Relaxed surfaces of Zn2CdO3 (Cmc21)

Miller indices refer to the conventional cell with roughly a = 10.1 Å, b = 5.8 Å, c = 5.4 Å. A slab's termination, or an adsorbate's site, needn't be the most stable one. Unless it was free, the lattice is the bulk crystal's, which may come from another functional.

A (100) slab (6 Cd, 18 O and 12 Zn atoms), relaxed in r2SCAN with the first 12 atoms held:
36
Lattice="5.3256 0 0 0 5.8328 0 0 0 27.8295" pbc="T T F"
Zn 0.105 1.961 12.25
Zn 2.768 3.872 12.25
O 2.078 2.034 12.359
O 4.741 3.799 12.359
O 4.741 0.883 13.741
O 2.078 4.95 13.741
Zn 2.768 0.956 13.85
Zn 0.105 4.877 13.85
O 2.308 1.786 15.58
Cd 0.074 1.885 15.58
Cd 2.737 3.948 15.58
O 4.971 4.047 15.58
O 4.75 0.922 7.284
O 2.087 4.911 7.284
Zn 2.908 0.747 7.467
Zn 0.245 5.086 7.467
Zn 0.126 1.998 8.73
O 2.097 2.006 8.686
Zn 2.789 3.835 8.73
O 4.76 3.827 8.686
O 4.99 1.151 10.502
O 2.327 4.682 10.502
Cd 2.757 1.017 10.551
Cd 0.094 4.816 10.551
Zn 2.776 0.956 17.3
Zn 0.113 4.877 17.3
O 4.749 0.883 17.421
O 2.086 4.949 17.421
O 2.089 2.044 18.802
O 4.752 3.789 18.802
Zn 0.118 1.951 18.948
Zn 2.781 3.882 18.948
Cd 2.878 0.931 20.496
Cd 0.215 4.902 20.496
O 4.999 1.128 20.655
O 2.336 4.704 20.655

A (310) slab (8 Cd, 24 O and 16 Zn atoms), relaxed in r2SCAN:
48
Lattice="5.3256 0 0 0 10.1068 0 0 0 24.2872" pbc="T T F"
O 2.085 0.145 7.215
O 2.328 6.609 7.196
Cd 0.235 6.669 7.431
O 2.068 3.372 7.492
Zn 0.29 0.091 7.63
Zn 0.245 3.325 7.738
Zn 2.743 1.697 8.115
O 4.711 1.68 8.153
Zn 2.743 5.018 8.181
Cd 2.746 8.467 8.18
O 4.954 8.547 8.333
O 4.713 4.913 8.351
O 2.271 1.554 10.105
O 2.043 5.209 10.081
Zn 0.086 5.107 10.225
Cd 0.057 1.629 10.311
Zn 0.096 8.405 10.283
O 2.055 8.423 10.344
O 4.706 6.741 11.014
Zn 2.731 6.741 11.077
Cd 2.693 3.429 11.158
Zn 2.727 10.071 11.151
O 4.926 3.527 11.282
O 4.698 9.925 11.287
O 2.035 0.173 13.001
O 2.263 6.572 13.005
Zn 0.064 0.027 13.136
Cd 0.03 6.67 13.13
Zn 0.068 3.357 13.21
O 2.044 3.357 13.273
O 4.718 1.675 13.944
Zn 2.758 1.693 14.005
Cd 2.72 8.469 13.976
Zn 2.749 4.992 14.062
O 4.706 4.889 14.206
O 4.934 8.545 14.182
O 2.051 5.185 15.936
O 2.291 1.551 15.954
Cd 0.084 1.631 16.107
Zn 0.081 5.08 16.106
O 2.048 8.419 16.134
Zn 0.08 8.401 16.173
Zn 2.907 6.773 16.549
Zn 2.953 10.007 16.658
O 4.731 6.727 16.795
Cd 2.897 3.43 16.856
O 4.991 3.489 17.091
O 4.748 9.953 17.073

A (100) slab (6 Cd, 18 O and 12 Zn atoms), relaxed in r2SCAN:
36
Lattice="5.3256 0 0 0 5.8328 0 0 0 28.1769" pbc="T T F"
O 4.708 0.958 7.21
O 2.046 4.875 7.21
Zn 2.904 0.666 7.526
Zn 0.241 5.167 7.526
O 2.27 1.735 9.028
Cd 0.057 1.962 9.002
Cd 2.72 3.87 9.002
O 4.932 4.098 9.028
Zn 2.759 0.927 10.772
Zn 0.096 4.906 10.772
O 4.732 0.91 10.853
O 2.069 4.923 10.853
O 2.069 2.023 12.249
O 4.731 3.81 12.249
Zn 0.094 1.97 12.355
Zn 2.757 3.863 12.355
Cd 2.729 1.025 14.088
O 4.962 1.139 14.088
O 2.299 4.694 14.088
Cd 0.066 4.808 14.088
Zn 0.094 1.97 15.822
Zn 2.757 3.863 15.822
O 2.069 2.023 15.928
O 4.731 3.81 15.928
O 4.732 0.91 17.324
O 2.069 4.923 17.324
Zn 2.759 0.927 17.405
Zn 0.096 4.906 17.405
O 2.27 1.735 19.149
O 4.932 4.098 19.149
Cd 0.057 1.962 19.175
Cd 2.72 3.87 19.175
Zn 2.904 0.666 20.651
Zn 0.241 5.167 20.651
O 4.708 0.958 20.967
O 2.046 4.875 20.967

A (010) slab (8 Cd, 24 O and 16 Zn atoms), relaxed in r2SCAN:
48
Lattice="5.3256 0 0 0 10.1194 0 0 0 24.2802" pbc="T T F"
O 4.741 1.838 7.2
O 4.741 8.281 7.2
O 4.973 5.06 7.479
Cd 2.875 5.06 7.578
Zn 2.959 1.711 7.651
Zn 2.959 8.409 7.651
Cd 0.087 0 8.054
O 2.279 0 8.163
Zn 0.085 3.334 8.182
Zn 0.085 6.786 8.182
O 2.051 3.224 8.364
O 2.051 6.896 8.364
O 4.701 3.221 10.086
O 4.701 6.899 10.086
O 4.952 0 10.31
Zn 2.745 3.332 10.251
Zn 2.745 6.788 10.251
Cd 2.735 0 10.365
O 2.266 5.06 11.035
Zn 0.064 1.727 11.134
Cd 0.031 5.06 11.062
Zn 0.064 8.393 11.134
O 2.033 1.843 11.29
O 2.033 8.276 11.29
O 4.696 1.843 12.99
O 4.696 8.276 12.99
Zn 2.727 1.727 13.146
Zn 2.727 8.393 13.146
Cd 2.694 5.06 13.219
O 4.929 5.06 13.245
Cd 0.072 0 13.915
O 2.289 0 13.97
Zn 0.082 3.332 14.03
Zn 0.082 6.788 14.03
O 2.038 3.221 14.194
O 2.038 6.899 14.194
O 4.714 3.224 15.917
O 4.714 6.896 15.917
O 4.942 0 16.117
Zn 2.748 3.334 16.098
Zn 2.748 6.786 16.098
Cd 2.749 0 16.226
Zn 0.296 1.711 16.629
Zn 0.296 8.409 16.629
Cd 0.212 5.06 16.703
O 2.31 5.06 16.801
O 2.078 1.838 17.081
O 2.078 8.281 17.081

A (110) slab (6 Cd, 18 O and 12 Zn atoms), relaxed in r2SCAN:
36
Lattice="5.3256 0 0 0 5.84 0 0 0 27.8702" pbc="T T F"
O 2.067 1.143 7.195
O 4.951 4.915 7.308
Cd 2.835 5.015 7.347
Zn 0.25 0.836 7.503
Zn 2.751 1.979 8.803
O 4.725 2.016 8.758
Zn 0.1 3.847 8.86
O 2.071 3.809 9.003
O 2.293 0.895 10.426
O 4.731 4.672 10.542
Cd 0.058 0.929 10.575
Zn 2.757 4.817 10.558
Zn 0.087 3.938 12.23
O 2.061 4.065 12.234
Cd 2.714 1.97 12.303
O 4.948 2.029 12.417
O 4.726 4.949 13.775
Zn 2.753 4.889 13.877
Zn 0.09 0.937 13.993
O 2.063 0.876 14.096
O 2.285 3.797 15.453
O 4.723 1.761 15.637
Zn 2.749 1.888 15.64
Cd 0.052 3.856 15.567
Zn 0.094 1.009 17.312
O 2.068 1.153 17.328
Cd 2.72 4.896 17.296
O 4.956 4.93 17.444
O 4.734 2.017 18.867
Zn 2.762 1.978 19.01
Zn 0.089 3.846 19.067
O 2.062 3.809 19.112
Zn 2.913 4.989 20.367
Cd 0.172 0.81 20.523
O 2.288 0.911 20.562
O 4.729 4.682 20.675
